Relaxed surfaces of MgBe7Si8P16 (P-4)

Miller indices refer to the conventional cell with roughly a = 7.3 Å, c = 10.3 Å. A slab's termination, or an adsorbate's site, needn't be the most stable one. Unless it was free, the lattice is the bulk crystal's, which may come from another functional.

A (100) slab (14 Be, 2 Mg, 32 P and 16 Si atoms), relaxed in r2SCAN with the first 32 atoms held:
64
Lattice="7.3232 0 0 0 10.2779 0 0 0 27.2853" pbc="T T F"
P 5.446 3.863 10.839
P 1.929 8.843 10.823
Mg 0 0 10.873
P 1.878 3.863 10.906
Si 0 5.139 10.873
Be 3.662 5.147 10.873
P 5.394 8.843 10.922
Si 3.662 10.248 10.873
P 3.623 1.275 12.742
Be 1.869 2.61 12.716
Si 5.469 2.604 12.73
P 3.713 6.397 12.687
Si 1.857 7.674 12.727
Be 5.48 7.668 12.742
P 0.05 1.435 12.802
P 7.29 6.415 12.75
Si 0 0.029 14.534
Be 3.662 0 14.534
P 1.814 3.881 14.483
Be 0 5.131 14.534
Si 3.662 5.139 14.534
P 5.454 9.003 14.496
P 5.509 3.881 14.585
P 1.87 9.003 14.573
P 3.7 1.275 16.326
P 7.273 1.435 16.267
Si 1.855 2.604 16.339
P 0.034 6.415 16.318
Be 1.843 7.668 16.327
Si 5.466 7.674 16.341
Be 5.454 2.61 16.353
P 3.61 6.397 16.382
P 5.555 3.766 6.987
P 1.851 3.801 7.094
P 1.882 8.883 7.094
P 5.47 8.928 7.171
Si 3.782 4.774 7.601
Be 7.298 4.823 7.619
Si 0.089 9.926 7.633
Be 3.615 9.97 7.647
P 7.233 1.479 8.806
P 3.696 1.302 9.022
Si 1.845 2.617 8.986
Be 5.414 2.668 8.962
P 0.042 6.423 9.016
Be 1.827 7.684 8.959
Si 5.465 7.66 9.013
P 3.598 6.411 9.059
P 5.407 3.912 18.131
P 1.864 3.877 18.196
Si 7.309 5.139 18.191
Be 3.62 5.183 18.231
P 1.863 8.92 18.164
P 5.431 8.895 18.237
Si 3.655 10.26 18.213
Mg 7.302 0.197 18.481
Si 1.982 7.243 19.592
Be 5.416 7.295 19.615
Si 5.533 2.343 19.697
Be 1.768 2.396 19.712
P 3.615 1.24 20.09
P 0.004 6.317 20.084
P 3.72 6.192 20.253
P 7.312 1.588 20.604

A (100) slab (14 Be, 2 Mg, 32 P and 16 Si atoms), relaxed in r2SCAN with the first 32 atoms held:
64
Lattice="7.3232 0 0 0 10.2779 0 0 0 27.202" pbc="T T F"
P 1.814 3.881 10.82
P 5.454 9.003 10.833
Si 0 0.029 10.871
Be 3.662 0 10.871
P 5.509 3.881 10.922
Be 0 5.131 10.871
Si 3.662 5.139 10.871
P 1.87 9.003 10.91
P 7.273 1.435 12.604
P 3.7 1.275 12.663
Si 1.855 2.604 12.676
Be 5.454 2.61 12.69
P 0.034 6.415 12.655
P 3.61 6.397 12.719
Be 1.843 7.668 12.664
Si 5.466 7.674 12.678
Mg 0 0 14.533
P 5.446 3.863 14.499
Si 0 5.139 14.533
Be 3.662 5.147 14.533
P 1.929 8.843 14.483
Si 3.662 10.248 14.533
P 1.878 3.863 14.567
P 5.394 8.843 14.583
P 3.713 6.397 16.347
P 3.623 1.275 16.403
Be 1.869 2.61 16.376
Si 5.469 2.604 16.39
P 7.29 6.415 16.411
Si 1.857 7.674 16.388
Be 5.48 7.668 16.402
P 0.05 1.435 16.462
P 5.441 8.685 6.9
P 1.878 3.767 7.079
P 1.991 8.729 7.054
P 5.479 3.795 7.177
Mg 0.003 10.169 7.193
Si 3.811 9.808 7.61
Si 0.092 4.778 7.695
Be 3.618 4.847 7.664
P 3.621 1.268 9.047
Be 1.842 2.62 9.014
P 3.701 6.45 9.048
Si 1.826 7.719 9.029
Be 5.454 7.762 8.981
P 0.055 1.403 9.093
Si 5.478 2.582 9.065
P 7.248 6.486 9.092
P 5.436 9.075 18.143
Si 0.003 0.049 18.247
Be 3.635 0.052 18.237
P 1.78 3.916 18.18
P 5.528 3.888 18.247
Si 3.663 5.153 18.244
Be 7.298 5.177 18.243
P 1.876 9.038 18.2
Si 1.935 2.208 19.59
Be 5.474 2.262 19.614
Be 1.791 7.436 19.583
Si 5.595 7.375 19.554
P 3.656 6.415 20.091
P 0.009 1.223 20.157
P 3.723 1.188 20.174
P 0.052 6.355 20.155

A (112) slab (21 Be, 3 Mg, 48 P and 24 Si atoms), relaxed in r2SCAN with the first 32 atoms held:
96
Lattice="10.3566 0 0 0 14.5909 0 0 0 23.6237" pbc="T T F"
P 8.957 14.413 10.808
Si 7.767 1.706 10.917
P 9.117 3.543 10.931
P 3.874 7.245 10.904
P 9.086 7.251 10.923
Be 2.589 9.028 10.944
Be 7.767 9.016 10.932
P 3.836 10.844 10.902
P 9.005 10.833 10.939
Be 7.732 12.628 10.923
Be 2.625 12.654 10.896
Si 2.589 1.747 10.959
Si 2.554 5.397 10.964
Si 7.803 5.4 10.961
P 3.884 14.462 10.984
P 3.849 3.582 11.118
P 6.53 9.009 12.749
Si 5.176 10.833 12.712
P 1.399 12.526 12.68
P 6.472 12.702 12.731
P 6.418 1.705 12.755
P 1.329 1.893 12.795
Be 5.197 3.54 12.816
Be 10.338 3.59 12.766
P 1.27 5.345 12.815
P 6.482 5.326 12.808
Si 0 7.184 12.762
Si 5.178 7.184 12.762
P 1.343 8.972 12.76
Si 0.002 10.782 12.763
Mg 0 14.48 12.762
Be 5.178 14.48 12.762
P 3.592 3.561 6.735
P 9.253 7.239 7.15
P 9.168 14.487 7.074
P 9.19 3.546 7.154
P 3.949 7.179 7.193
P 3.934 10.856 7.194
P 9.131 10.879 7.23
P 3.902 14.525 7.205
Be 2.79 1.724 7.607
Si 2.793 5.304 7.628
Be 8.166 1.683 7.651
Si 8.224 5.354 7.733
Be 2.898 12.729 7.713
Be 8.09 12.759 7.701
Si 2.904 9.012 7.801
Si 8.123 9.015 7.807
Mg 5.007 3.577 8.849
P 6.526 1.66 9.026
Si 5.108 14.483 9.035
Si 10.28 14.506 8.959
P 1.247 1.788 9.1
Be 10.321 3.557 9.097
P 6.512 5.545 9.118
Be 0.011 7.202 9.142
Be 5.171 7.238 9.121
Si 0.002 10.893 9.12
Si 5.177 10.879 9.076
P 1.326 12.703 9.12
P 6.49 12.675 9.106
P 1.185 5.377 9.167
P 1.231 8.981 9.21
P 6.411 8.982 9.175
P 3.827 3.605 14.544
P 8.976 3.585 14.518
P 3.822 10.735 14.532
Si 2.629 1.687 14.608
Si 7.718 1.681 14.628
Be 2.598 5.384 14.578
Be 7.77 5.377 14.594
P 3.842 7.178 14.592
P 8.972 7.193 14.557
Be 2.555 8.982 14.593
Be 7.737 9.008 14.612
P 9.013 10.787 14.634
Si 2.542 12.592 14.632
P 3.917 14.433 14.558
Si 7.644 12.643 14.744
P 8.985 14.463 14.8
Si 5.491 3.53 15.927
Si 0.329 3.55 15.88
Si 0.355 7.274 15.941
Si 5.603 7.163 15.997
Be 0.327 10.825 15.978
Be 0.325 14.424 16.023
Be 5.471 14.44 16.001
Mg 5.427 10.737 16.413
P 1.369 1.705 16.478
P 6.487 1.696 16.516
P 1.388 5.377 16.504
P 1.404 9.03 16.527
P 1.35 12.624 16.467
P 6.606 5.29 16.554
P 6.841 8.722 16.673
P 6.625 12.831 16.675

A (111) slab (21 Be, 3 Mg, 48 P and 24 Si atoms), relaxed in r2SCAN with the first 36 atoms held:
96
Lattice="10.3566 0 0 5.1783 11.5087 0 0 0 28.2317" pbc="T T F"
P 3.836 0.481 11.784
P 9.005 0.482 11.823
P 6.418 6.239 11.814
P 11.686 6.43 11.792
Be 5.178 4.519 12.396
Mg 10.357 4.519 12.396
Be 7.767 10.281 12.4
Be 12.946 10.266 12.393
P 1.399 2.64 12.938
P 6.472 2.823 12.93
P 3.908 8.589 12.944
P 9.053 8.577 12.927
Si 5.176 1.044 13.505
Si 10.359 1.012 13.569
Si 7.732 6.844 13.57
Si 12.981 6.845 13.566
P 3.938 5.075 14.126
P 6.521 10.803 14.14
P 11.708 10.835 14.118
P 9.028 5.17 14.292
Si 2.589 3.328 14.695
Si 7.767 3.38 14.722
Si 5.178 9.108 14.709
Si 10.357 9.108 14.709
P 3.779 1.506 15.188
P 9.062 1.609 15.34
P 6.448 7.381 15.342
P 11.66 7.361 15.341
Be 12.981 11.375 15.83
Be 5.16 5.701 15.851
Be 10.375 5.669 15.915
Be 7.732 11.358 15.863
P 11.597 3.909 16.439
P 6.507 4.1 16.417
P 9.005 9.661 16.447
P 14.192 9.66 16.409
P 8.409 3.287 7.335
P 11.016 9.153 7.436
Mg 5.903 7.168 7.918
Be 7.973 1.355 8.232
P 6.68 4.594 8.179
P 11.609 5.285 8.225
P 14.225 10.996 8.234
Be 10.547 7.182 8.267
P 9.302 10.543 8.331
Be 3.276 1.383 8.353
Si 10.206 3.573 8.826
Si 4.918 3.039 8.901
Si 7.615 8.985 8.865
Si 12.788 9.362 8.93
P 1.314 1.737 9.349
P 3.835 7.539 9.37
P 6.429 1.542 9.633
P 8.978 7.329 9.625
Si 12.919 5.751 10.006
Si 5.161 11.46 10.017
Si 7.723 5.499 10.117
Si 10.396 11.271 10.199
P 8.947 3.763 10.663
P 3.885 4.004 10.701
P 6.485 9.74 10.705
P 11.67 9.611 10.854
Be 2.603 2.257 11.165
Be 5.147 8.032 11.191
Be 7.712 2.125 11.29
Be 10.313 7.973 11.283
Be 10.36 2.186 16.969
Be 7.763 7.926 17.027
Be 12.947 7.954 16.986
Mg 4.97 2.304 17.184
P 6.575 0.443 17.474
P 1.274 0.451 17.462
P 3.857 6.192 17.451
P 9.171 6.334 17.578
Si 5.189 10.224 18.119
Si 10.355 10.356 18.136
Si 7.795 4.672 18.189
Si 2.487 4.601 18.285
P 9.029 2.804 18.609
P 11.725 8.685 18.658
P 6.436 8.408 18.851
Si 7.44 1.302 19.336
P 3.537 2.742 19.3
Si 5.013 6.609 19.316
Si 2.346 0.718 19.406
Si 10.197 7.206 19.434
Be 8.368 8.72 19.817
Be 5.611 2.975 19.903
P 14.305 11.023 19.913
P 6.448 4.938 19.967
P 9.107 10.712 19.979
Be 13.274 8.959 20.088
Be 10.2 2.277 20.186
P 11.897 5.66 20.158
P 3.322 6.985 20.826
P 0.564 0.537 20.994

A (101) slab (14 Be, 2 Mg, 32 P and 16 Si atoms), relaxed in r2SCAN with the first 32 atoms held:
64
Lattice="7.3232 0 0 0 12.62 0 0 0 24.1809" pbc="T T F"
P 5.454 0.98 10.244
P 5.446 7.287 10.247
P 0.034 10.435 10.226
P 1.87 0.936 10.307
P 3.623 4.074 10.295
P 1.878 7.247 10.302
P 3.61 10.383 10.268
P 0.05 4.17 10.437
Si 0 2.02 11.032
Be 3.662 1.996 11.015
Be 1.869 5.177 11.048
Si 0 8.306 11.015
Be 3.662 8.313 11.02
Si 5.466 11.447 10.976
Be 1.843 11.451 10.96
Si 5.469 5.164 11.057
P 1.929 11.352 13.124
P 3.7 1.994 13.214
P 1.814 5.187 13.225
P 3.713 8.278 13.222
P 5.394 11.294 13.205
P 7.273 2.159 13.258
P 5.509 5.127 13.309
P 7.29 8.256 13.285
Si 1.855 3.07 13.995
Be 5.454 3.066 14.011
Be 0 6.175 13.992
Si 3.662 6.181 13.997
Si 1.857 9.295 13.996
Be 5.48 9.281 14.005
Mg 0 12.491 13.997
Si 3.662 12.467 13.98
P 2.617 2.91 6.855
P 4.888 2.868 6.946
P 0.025 6.613 6.948
P 1.914 9.445 7.182
P 3.811 12.459 7.181
P 3.75 6.432 7.252
P 0.052 0.084 7.6
P 5.753 9.426 7.841
Mg 6.754 4.43 7.887
Be 0.221 10.578 7.89
Si 2.075 0.954 8.01
Be 5.443 0.996 7.994
Si 1.823 7.364 8.01
Si 3.724 10.421 8.012
Si 3.691 4.411 8.108
Be 5.619 7.312 8.062
P 0.002 6.168 16.201
P 5.555 9.304 16.206
P 1.845 3.049 16.262
P 5.571 3.122 16.267
P 3.682 6.181 16.279
P 1.859 9.335 16.27
P 3.641 12.445 16.279
Be 3.69 4.074 16.488
Be 1.817 7.202 16.492
Be 3.746 10.297 16.506
Be 1.826 0.972 16.58
Si 5.559 0.963 16.562
P 0.054 12.432 16.669
Si 5.538 7.228 17.19
Si 0.082 4.149 17.326
Si 7.321 10.209 17.382

A (101) slab (14 Be, 2 Mg, 32 P and 16 Si atoms), relaxed in r2SCAN with the first 32 atoms held:
64
Lattice="7.3232 0 0 0 12.62 0 0 0 24.1809" pbc="T T F"
P 5.454 0.98 10.244
P 5.446 7.287 10.247
P 0.034 10.435 10.226
P 1.87 0.936 10.307
P 3.623 4.074 10.295
P 1.878 7.247 10.302
P 3.61 10.383 10.268
P 0.05 4.17 10.437
Si 0 2.02 11.032
Be 3.662 1.996 11.015
Be 1.869 5.177 11.048
Si 0 8.306 11.015
Be 3.662 8.313 11.02
Si 5.466 11.447 10.976
Be 1.843 11.451 10.96
Si 5.469 5.164 11.057
P 1.929 11.352 13.124
P 3.7 1.994 13.214
P 1.814 5.187 13.225
P 3.713 8.278 13.222
P 5.394 11.294 13.205
P 7.273 2.159 13.258
P 5.509 5.127 13.309
P 7.29 8.256 13.285
Si 1.855 3.07 13.995
Be 5.454 3.066 14.011
Be 0 6.175 13.992
Si 3.662 6.181 13.997
Si 1.857 9.295 13.996
Be 5.48 9.281 14.005
Mg 0 12.491 13.997
Si 3.662 12.467 13.98
P 2.629 2.914 6.855
P 4.901 2.86 6.931
P 0.055 6.549 7.026
P 1.948 9.447 7.167
P 3.836 12.468 7.189
P 3.788 6.44 7.273
P 0.077 0.099 7.561
Mg 6.825 4.325 7.87
P 5.787 9.456 7.853
Be 0.259 10.6 7.862
Si 2.091 0.958 8.005
Be 5.467 1 8.005
Si 1.859 7.373 8.01
Si 3.748 10.432 8.023
Si 3.726 4.405 8.107
Be 5.659 7.336 8.058
P 0.006 6.163 16.2
P 5.556 9.297 16.208
P 1.845 3.047 16.263
P 5.572 3.118 16.267
P 3.684 6.178 16.281
P 1.86 9.332 16.27
P 3.641 12.441 16.279
Be 3.691 4.069 16.488
Be 1.818 7.2 16.492
Be 3.747 10.294 16.505
Be 1.825 0.969 16.577
Si 5.559 0.958 16.56
P 0.055 12.428 16.666
Si 5.542 7.22 17.19
Si 0.081 4.145 17.33
Si 7.322 10.205 17.384
